Relaxed point defects in AsSeCl (P21/c)

Each is one defect in a periodic cell, named by the atoms that it adds and removes. Nearby atoms may have rearranged, and its site needn't be the most stable one. Unless it was free, the lattice is the bulk crystal's, which may come from another functional.

Zr in place of one As atom (As15Cl16Se16Zr, charge +1), loosely relaxed in r2SCAN+rVV10:
48
Lattice="7.3512 -8.4891 -0.092 -7.3512 -8.4891 0.092 -6.9554 0 -10.7381" pbc="T T T"
Cl -9.996 -9.892 -9.445
As -0.557 -9.085 -9.372
As -7.917 -13.128 -9.26
Cl -2.418 -10.252 -9.348
Se -6.224 -10.076 -9.289
Cl -9.717 -6.354 -9.267
Se -6.097 -14.738 -9.158
Se -6.252 -6.353 -9.171
Cl -2.365 -5.928 -9.236
As -7.874 -4.467 -9.237
Se -6.183 -2.43 -9.077
Zr -8.253 -8.37 -9.016
Cl -4.423 -12.164 -7.119
Se -0.75 -8.493 -7.056
Cl -4.52 -16.793 -7.026
Se -8.038 -12.448 -6.957
As -6.196 -10.828 -6.997
Se -0.833 -12.756 -6.948
As 1.104 -6.904 -6.933
Cl -4.424 -8.012 -6.815
Cl -4.479 -4.085 -6.778
As -6.23 -6.757 -6.719
As -6.268 -2.768 -6.616
Se -8.12 -8.313 -6.511
As -0.77 -10.157 -3.969
Se 1.144 -8.633 -3.97
As -0.704 -5.913 -3.996
Cl -2.519 -8.795 -3.888
Se 1.175 -4.36 -3.948
As -0.759 -14.494 -3.795
Cl -2.54 -13.165 -3.753
Se 1.092 -12.899 -3.795
Cl -2.482 -4.602 -3.823
As -8.043 -10.209 -3.708
Se -6.201 -8.608 -3.648
Cl -2.51 -0.456 -3.578
Cl 2.901 -6.784 -1.707
Cl -4.427 -11.015 -1.619
Cl 2.811 -10.98 -1.636
Se -0.855 -10.622 -1.603
As 1.118 -8.101 -1.621
Se -0.727 -6.499 -1.627
As 1.212 -3.917 -1.579
As 0.982 -12.211 -1.478
Cl -4.526 -6.709 -1.473
Se -0.717 -2.414 -1.489
Se -0.804 -14.999 -1.442
As -6.272 -8.058 -1.304

Zr in place of one As atom (As15Cl16Se16Zr, charge -1), loosely relaxed in r2SCAN+rVV10:
48
Lattice="7.3512 -8.4891 -0.092 -7.3512 -8.4891 0.092 -6.9554 0 -10.7381" pbc="T T T"
Cl -9.835 -9.409 -9.808
Cl -2.384 -10.189 -9.352
As -0.527 -8.896 -9.432
Zr -7.854 -8.189 -9.41
Se -6.131 -10.193 -9.268
As -7.693 -13.331 -9.25
Cl -2.217 -6.049 -9.228
Se -6.116 -2.157 -9.151
Se -5.991 -15.004 -9.089
Cl -9.575 -6.132 -9.099
Se -6.038 -6.015 -9.055
As -7.867 -4.361 -9.14
Cl -4.36 -12.302 -7.134
Se -7.903 -12.608 -6.958
As -6.123 -10.942 -6.984
Se -0.667 -8.571 -7.018
Se -0.723 -12.519 -6.876
Cl -4.299 -7.879 -6.862
Cl -11.687 -8.442 -6.819
Se -7.909 -8.219 -6.787
Cl -4.347 -3.803 -6.847
As 1.218 -7.14 -6.675
As -6.131 -6.63 -6.67
As -6.162 -2.482 -6.702
As -0.736 -10.098 -4.121
Se 0.94 -8.378 -4.09
Cl -2.668 -8.977 -3.968
As -0.87 -6.143 -3.95
As -0.787 -14.565 -3.849
As -8.08 -10.253 -3.82
Cl -2.595 -4.629 -3.761
Se 1.033 -4.616 -3.84
Se -6.295 -4.479 -3.761
Cl -2.549 -0.487 -3.762
Cl -2.611 -13.298 -3.748
Se -6.23 -8.668 -3.721
Cl 2.726 -10.944 -1.762
Se -0.904 -10.694 -1.752
Se -0.805 -2.363 -1.576
Se -0.846 -15.12 -1.498
As 0.943 -12.233 -1.543
Cl -4.562 -11.293 -1.505
Cl -4.542 -6.761 -1.533
As 0.953 -4.056 -1.503
As -6.279 -8.128 -1.364
Se -0.964 -6.715 -1.43
As 0.79 -8.238 -1.13
Cl 2.636 -6.874 -1.003

Zr in place of one As atom (As15Cl16Se16Zr, atomic moments summing to 0.6 μB), loosely relaxed in r2SCAN+rVV10:
48
Lattice="7.3512 -8.4891 -0.092 -7.3512 -8.4891 0.092 -6.9554 0 -10.7381" pbc="T T T"
Cl -2.39 -10.239 -9.368
Cl -9.932 -9.939 -9.397
As -0.501 -9.127 -9.405
Cl -9.755 -6.416 -9.383
As -7.815 -4.386 -9.372
Se -6.183 -9.967 -9.283
Se -6.119 -14.674 -9.153
As -7.91 -13.028 -9.241
Se -6.278 -6.269 -9.22
Cl -2.38 -5.791 -9.221
Se -6.187 -2.504 -9.085
Zr -8.268 -8.303 -8.982
Cl -4.52 -16.759 -7.069
Cl -4.393 -12.082 -7.128
Se -0.735 -8.487 -7.1
As -6.156 -10.719 -7.001
Se -8.005 -12.344 -6.948
As 1.097 -6.892 -6.948
Cl -4.427 -7.913 -6.791
Se -8.156 -4.331 -6.782
As -6.279 -6.645 -6.702
Cl -4.507 -4.127 -6.716
Se -8.131 -8.267 -6.479
As -6.351 -2.845 -6.499
As -0.65 -5.941 -4.091
As -0.742 -10.245 -3.958
Se 1.167 -8.715 -3.972
Se 1.165 -4.347 -3.972
Cl -2.506 -8.884 -3.917
Cl -2.475 -4.682 -3.922
As -0.751 -14.466 -3.789
As -8.075 -10.243 -3.754
Cl -2.539 -13.141 -3.688
Se 1.102 -12.885 -3.714
Se -6.237 -8.657 -3.65
Cl -2.532 -0.479 -3.547
Cl 2.892 -6.804 -1.725
Se -0.723 -6.517 -1.723
Cl 2.828 -11.013 -1.554
Se -0.829 -10.653 -1.568
As 1.101 -8.124 -1.64
As 1.152 -3.973 -1.56
Cl -4.468 -11.058 -1.53
Cl -4.537 -6.786 -1.515
Se -0.754 -2.474 -1.518
Se -0.801 -15.016 -1.439
As 0.988 -12.239 -1.377
As -6.301 -8.108 -1.31

Zr in place of one As atom (As15Cl16Se16Zr, charge +1), loosely relaxed in HSE06:
48
Lattice="7.3512 -8.4891 -0.092 -7.3512 -8.4891 0.092 -6.9554 0 -10.7381" pbc="T T T"
Cl -9.958 -9.858 -9.461
As -0.54 -9.106 -9.365
As -7.899 -13.122 -9.264
Cl -2.389 -10.262 -9.343
Se -6.226 -10.061 -9.28
Cl -9.692 -6.365 -9.264
Se -6.119 -14.745 -9.157
Se -6.242 -6.35 -9.155
Cl -2.331 -5.916 -9.242
As -7.863 -4.488 -9.226
Se -6.196 -2.45 -9.059
Zr -8.237 -8.374 -8.983
Cl -4.452 -12.179 -7.121
Se -0.723 -8.515 -7.068
Cl -4.549 -16.783 -7.038
Se -0.829 -12.747 -6.958
Se -8.003 -12.454 -6.979
As -6.198 -10.83 -7.007
As 1.09 -6.907 -6.948
Cl -4.454 -8.026 -6.819
Cl -4.506 -4.075 -6.774
As -6.238 -6.767 -6.724
As -6.278 -2.769 -6.623
Se -8.094 -8.32 -6.502
As -0.752 -10.149 -3.963
Se 1.133 -8.623 -3.956
As -0.696 -5.915 -3.972
Cl -2.494 -8.805 -3.886
Se 1.156 -4.364 -3.929
As -0.748 -14.488 -3.806
Cl -2.51 -13.166 -3.753
Se 1.075 -12.888 -3.801
Cl -2.457 -4.604 -3.811
As -8.034 -10.195 -3.698
Se -6.214 -8.6 -3.629
Cl -2.486 -0.451 -3.581
Cl 2.872 -6.791 -1.693
Cl -4.464 -11.028 -1.617
Cl 2.78 -10.972 -1.646
Se -0.845 -10.622 -1.621
As 1.101 -8.099 -1.622
Se -0.722 -6.505 -1.631
As 1.18 -3.912 -1.585
Se -0.81 -14.993 -1.468
As 0.969 -12.207 -1.492
Cl -4.554 -6.702 -1.476
Se -0.711 -2.404 -1.495
As -6.292 -8.038 -1.312

Zr in place of one As atom (As15Cl16Se16Zr, atomic moments summing to 0.5 μB), loosely relaxed in HSE06:
48
Lattice="7.3512 -8.4891 -0.092 -7.3512 -8.4891 0.092 -6.9554 0 -10.7381" pbc="T T T"
Cl -2.361 -10.25 -9.375
Cl -9.885 -9.922 -9.404
As -0.477 -9.157 -9.404
Cl -9.745 -6.448 -9.4
As -7.816 -4.391 -9.356
Se -6.19 -9.963 -9.273
Se -6.129 -14.686 -9.161
As -7.886 -13.034 -9.247
Se -6.275 -6.264 -9.194
Cl -2.337 -5.798 -9.227
Se -6.195 -2.533 -9.062
Zr -8.255 -8.311 -8.949
Cl -4.545 -16.753 -7.085
Cl -4.421 -12.094 -7.134
Se -0.711 -8.523 -7.116
Se -7.97 -12.361 -6.97
As -6.162 -10.728 -7.008
As 1.081 -6.906 -6.971
Cl -4.459 -7.931 -6.807
Se -8.157 -4.324 -6.788
As -6.273 -6.647 -6.716
Cl -4.508 -4.117 -6.707
Se -8.101 -8.255 -6.473
As -6.346 -2.864 -6.504
As -0.647 -5.937 -4.06
Se 1.158 -8.7 -3.959
As -0.722 -10.237 -3.948
Cl -2.475 -8.89 -3.903
Cl -2.452 -4.678 -3.901
Se 1.149 -4.344 -3.947
As -0.738 -14.451 -3.801
Cl -2.512 -13.143 -3.687
Se 1.086 -12.86 -3.713
As -8.069 -10.226 -3.737
Se -6.251 -8.642 -3.639
Cl -2.518 -0.474 -3.558
Cl 2.861 -6.807 -1.715
Se -0.726 -6.51 -1.718
Cl 2.791 -11.003 -1.562
Se -0.829 -10.645 -1.581
As 1.081 -8.113 -1.639
As 1.122 -3.958 -1.559
Se -0.807 -15.009 -1.465
Cl -4.511 -11.056 -1.538
Cl -4.565 -6.784 -1.517
Se -0.755 -2.454 -1.52
As 0.969 -12.23 -1.388
As -6.323 -8.091 -1.323

Zr in place of one As atom (As15Cl16Se16Zr, charge -1), relaxed in HSE06:
48
Lattice="7.3512 -8.4891 -0.092 -7.3512 -8.4891 0.092 -6.9554 0 -10.7381" pbc="T T T"
Cl -9.8 -9.413 -9.82
Cl -2.36 -10.231 -9.372
As -0.53 -8.961 -9.431
Zr -7.817 -8.225 -9.413
As -7.673 -13.314 -9.26
Se -6.106 -10.216 -9.272
Cl -2.18 -6.019 -9.236
Se -5.981 -14.981 -9.098
Cl -9.511 -6.138 -9.115
As -7.851 -4.422 -9.138
Se -6.116 -2.161 -9.129
Se -6.044 -6.053 -9.019
Cl -4.342 -12.27 -7.099
Se -7.869 -12.601 -6.984
As -6.116 -10.937 -6.995
Se -0.672 -8.586 -7.05
Se -0.723 -12.532 -6.892
Cl -11.734 -8.408 -6.824
Se -7.886 -8.267 -6.791
Cl -4.31 -7.858 -6.841
Cl -4.398 -3.809 -6.832
As 1.185 -7.111 -6.747
As -6.151 -6.657 -6.651
As -6.196 -2.489 -6.707
As -0.702 -10.056 -4.148
Se 0.924 -8.344 -4.137
Cl -2.632 -8.96 -4.009
As -0.782 -14.562 -3.859
As -0.873 -6.165 -3.891
Cl -2.589 -13.296 -3.752
As -8.056 -10.245 -3.805
Se 1.019 -4.64 -3.808
Se -6.323 -4.477 -3.75
Cl -2.514 -0.501 -3.76
Se -6.244 -8.651 -3.691
Cl -2.57 -4.643 -3.691
Cl 2.695 -10.972 -1.759
Se -0.896 -10.646 -1.791
As 0.896 -12.218 -1.564
Se -0.794 -2.353 -1.577
Se -0.844 -15.091 -1.521
Cl -4.59 -11.3 -1.525
Cl -4.589 -6.76 -1.503
Se -0.963 -6.697 -1.454
As 0.936 -4.043 -1.502
As -6.323 -8.113 -1.35
As 0.784 -8.231 -1.105
Cl 2.584 -6.848 -0.935
